Relaxed structures: P42/mnm TiO2(101) on R-3c LaAlO3(0001)

2 cells of TiO2(101) on 2 of LaAlO3(0001), with [10-1] along [2-1-10]; the film is strained by +1.0% and −2.0% in the plane and +0.3% along its normal. The learned potential PET-MAD placed the film on the substrate, for up to three pairs of terminations. DFT then relaxed up to 6 Å on each side of the interface, with the rest of the substrate held and the rest of the film rigid, and the same atoms of each slab alone.

The interface (18 Al, 18 La, 118 O and 32 Ti atoms), relaxed in r2SCAN+rVV10:
186
Lattice="-2.6748 4.6329 0 -8.0244 -4.6329 0 0 0 53.76" pbc="T T F"
O -5.95 2.6 7.046
La -5.327 -2.929 7.307
O -6.594 -0.942 7.47
O -9.304 -0.268 7.609
Al -8.057 -1.295 8.487
Al -5.385 3.041 8.584
O -6.782 -2.535 9.445
O -2.523 -0.035 9.383
O -4.114 2.171 9.44
O -9.333 -2.216 9.47
O -4.148 -2.184 9.507
La -10.658 -0.005 9.464
La -5.385 -0.006 9.55
O -7.773 -0.012 9.719
Al -2.652 1.532 10.438
Al -5.378 -3.07 10.63
O -5.556 -1.486 11.633
O -3.944 0.643 11.622
O -2.798 3.088 11.623
La -8.071 -1.582 11.68
La -2.634 -1.514 11.722
O -9.307 0.681 11.707
O -1.303 0.866 11.662
O -6.605 1.007 11.735
Al 0 0.002 12.744
Al -5.362 0.017 12.753
O -7.874 -3.089 13.842
La -5.35 -3.089 13.842
O -9.437 -0.902 13.842
O -4.087 -0.902 13.842
O -6.762 -0.642 13.842
O -1.413 -0.642 13.842
O -5.199 1.544 13.842
La -2.675 1.544 13.842
Al -8.024 -1.544 14.931
Al -2.675 -1.544 14.931
O -6.612 -2.186 16.02
O -8.175 0 16.02
La -5.35 0 16.02
O -2.825 0 16.02
La 0 0 16.02
O -6.612 2.186 16.02
O -1.262 2.186 16.02
O -3.937 2.447 16.02
Al -5.35 -3.089 17.109
Al -2.675 1.544 17.109
O -6.762 -3.73 18.198
La -8.024 -1.544 18.198
O -5.199 -1.544 18.198
La -2.675 -1.544 18.198
O -6.762 0.642 18.198
O -1.413 0.642 18.198
O -4.087 0.902 18.198
O -2.524 3.089 18.198
Al -5.35 0 19.286
Al 0 0 19.286
O -8.175 -3.089 20.375
La -5.35 -3.089 20.375
O -6.612 -0.902 20.375
O -9.287 -0.642 20.375
O -3.937 -0.642 20.375
O -5.5 1.544 20.375
La -2.675 1.544 20.375
O -3.937 3.73 20.375
Al -8.026 -1.529 21.462
Al -5.34 3.085 21.478
O -6.741 -2.391 22.545
O -7.874 0.035 22.509
La -5.376 -0.033 22.52
La -8.004 -4.6 22.559
O -9.44 -2.156 22.568
O -4.065 -2.184 22.59
O -2.489 -0.002 22.579
O -4.1 2.142 22.584
Al -2.654 1.554 23.639
Al -5.368 -3.09 23.704
O -9.363 0.592 24.575
La -7.998 -1.482 24.724
O -5.474 -1.528 24.748
O -6.614 0.803 24.695
La -5.392 3.026 24.721
O -2.958 3.12 24.743
O -3.871 0.527 24.793
O -1.227 1.042 24.771
Al -5.38 0.007 25.726
Al -7.969 -4.519 25.818
O -9.349 -0.909 26.736
O -5.109 1.493 26.805
La -2.747 1.666 26.784
O -7.543 -2.963 26.901
O -1.52 -0.344 26.929
O -5.537 -0.874 27.378
O -7.56 0.934 27.86
Ti -6.315 -2.506 28.12
Ti -5.875 0.77 28.45
Ti -9.093 -0.897 28.603
O -2.797 3.074 28.601
Ti -1.743 -0.669 28.835
O -3.124 0.62 29.155
O -5.442 2.528 29.193
O -7.429 -1.478 29.26
O -9.495 0.621 29.417
O -5.136 -2.089 30.348
O -5.997 0.458 30.31
O -1.098 0.063 30.465
O -1.672 2.813 30.584
Ti -2.62 1.158 30.977
Ti -6.557 -1.296 31.116
Ti -6.054 2.252 31.13
Ti -9.955 -0.122 31.239
O -4.171 2.051 31.741
O -3.366 -0.576 31.796
O -7.374 -2.853 31.87
O -8.149 -0.171 31.851
O -5.908 -0.748 32.832
O -6.729 1.864 32.846
O -1.936 1.542 32.859
O -2.73 4.172 32.9
Ti -8.144 -3.282 33.576
Ti -4.131 -0.965 33.576
Ti -7.473 0.193 33.574
Ti -3.461 2.509 33.574
O -6.332 -3.528 34.322
O -8.168 -1.496 34.323
O -2.32 -1.212 34.322
O -4.156 0.82 34.323
O -4.895 -1.392 35.32
O -6.725 0.638 35.32
O -0.882 0.925 35.32
O -2.713 2.954 35.32
Ti -5.584 -3.08 36.068
Ti -8.929 -1.922 36.07
Ti -1.572 -0.763 36.068
Ti -4.917 0.395 36.07
O -7.117 -2.168 36.816
O -8.953 -0.136 36.818
O -3.105 0.148 36.816
O -4.941 2.18 36.818
O -4.836 -2.635 37.814
O -0.824 -0.319 37.814
O -5.68 -0.032 37.814
O -1.668 2.285 37.814
Ti -6.369 -1.72 38.562
Ti -9.714 -0.561 38.565
Ti -2.357 0.597 38.562
Ti -5.702 1.755 38.565
O -7.064 -3.409 39.312
O -3.051 -1.093 39.312
O -7.902 -0.808 39.31
O -3.89 1.509 39.31
O -5.621 -1.275 40.308
O -1.609 1.041 40.308
O -6.465 1.328 40.309
O -2.453 3.645 40.309
Ti -7.825 -3.834 41.059
Ti -3.813 -1.518 41.059
Ti -7.154 -0.36 41.057
Ti -3.142 1.957 41.057
O -7.844 -2.068 41.813
O -3.831 0.248 41.813
O -8.678 0.538 41.813
O -4.666 2.854 41.813
O -4.583 -1.96 42.807
O -6.391 0.084 42.807
O -0.571 0.357 42.807
O -2.378 2.4 42.807
Ti -8.681 -2.555 43.588
Ti -4.669 -0.238 43.588
Ti -7.839 1.021 43.587
Ti -3.826 3.337 43.587
O -6.823 -2.738 44.25
O -8.609 -0.679 44.251
O -2.811 -0.421 44.25
O -4.597 1.638 44.251
O -5.38 -0.574 45.314
O -7.19 1.468 45.313
O -1.368 1.742 45.314
O -3.177 3.785 45.313
Ti -6.293 -2.294 45.936
Ti -9.26 -0.917 45.936
Ti -2.281 0.023 45.936
Ti -5.248 1.399 45.936
O -7.644 -1.399 46.739
O -9.355 0.7 46.742
O -3.631 0.917 46.739
O -5.343 3.017 46.742

The strained slab of P42/mnm TiO2(101) alone (64 O and 32 Ti atoms), relaxed in r2SCAN+rVV10:
96
Lattice="-2.6748 4.6329 0 -8.0244 -4.6329 0 0 0 32" pbc="T T F"
O -5.268 -0.892 6.582
O -6.974 1.212 6.582
O -1.26 1.424 6.583
O -2.96 3.532 6.582
Ti -5.663 -2.532 7.369
Ti -9.365 -1.584 7.37
Ti -1.652 -0.22 7.37
Ti -5.356 0.734 7.37
O -7.434 -1.645 8.008
O -9.251 0.396 8.011
O -3.423 0.671 8.011
O -5.239 2.711 8.008
O -5.128 -2.094 9.064
O -1.116 0.219 9.064
O -6.004 0.49 9.064
O -1.988 2.805 9.064
Ti -6.778 -1.2 9.733
Ti -9.966 0.049 9.732
Ti -2.765 1.117 9.732
Ti -5.954 2.365 9.735
O -7.372 -2.86 10.512
O -3.36 -0.544 10.514
O -8.23 -0.267 10.513
O -4.217 2.05 10.511
O -5.943 -0.73 11.501
O -1.931 1.588 11.501
O -6.778 1.878 11.501
O -2.765 4.195 11.502
Ti -8.142 -3.29 12.259
Ti -4.13 -0.974 12.259
Ti -7.472 0.185 12.257
Ti -3.459 2.501 12.257
O -6.33 -3.536 13.005
O -8.166 -1.505 13.006
O -2.318 -1.22 13.005
O -4.154 0.812 13.006
O -4.893 -1.4 14.003
O -6.724 0.629 14.003
O -0.881 0.916 14.003
O -2.712 2.946 14.003
Ti -5.582 -3.088 14.751
Ti -8.927 -1.93 14.754
Ti -1.57 -0.772 14.751
Ti -4.915 0.387 14.754
O -7.115 -2.176 15.499
O -8.951 -0.145 15.501
O -3.103 0.14 15.499
O -4.939 2.172 15.501
O -4.834 -2.643 16.497
O -0.822 -0.327 16.497
O -5.678 -0.04 16.497
O -1.666 2.276 16.497
Ti -6.367 -1.728 17.246
Ti -9.713 -0.57 17.248
Ti -2.355 0.588 17.246
Ti -5.7 1.747 17.248
O -7.062 -3.417 17.995
O -3.05 -1.101 17.995
O -7.901 -0.816 17.994
O -3.888 1.5 17.994
O -5.619 -1.283 18.992
O -1.607 1.033 18.992
O -6.464 1.32 18.992
O -2.451 3.637 18.992
Ti -7.823 -3.842 19.742
Ti -3.811 -1.526 19.742
Ti -7.153 -0.368 19.74
Ti -3.14 1.949 19.74
O -7.842 -2.076 20.496
O -3.83 0.24 20.496
O -8.676 0.53 20.496
O -4.664 2.846 20.496
O -4.581 -1.968 21.49
O -6.389 0.076 21.49
O -0.569 0.349 21.49
O -2.377 2.392 21.49
Ti -8.68 -2.563 22.271
Ti -4.668 -0.247 22.271
Ti -7.837 1.013 22.27
Ti -3.825 3.329 22.27
O -6.822 -2.746 22.933
O -8.607 -0.687 22.934
O -2.81 -0.429 22.933
O -4.595 1.629 22.934
O -5.378 -0.582 23.997
O -7.188 1.46 23.997
O -1.366 1.734 23.997
O -3.176 3.776 23.997
Ti -6.291 -2.302 24.619
Ti -9.258 -0.925 24.619
Ti -2.279 0.014 24.619
Ti -5.246 1.391 24.619
O -7.642 -1.408 25.422
O -9.354 0.692 25.425
O -3.63 0.909 25.422
O -5.341 3.008 25.425
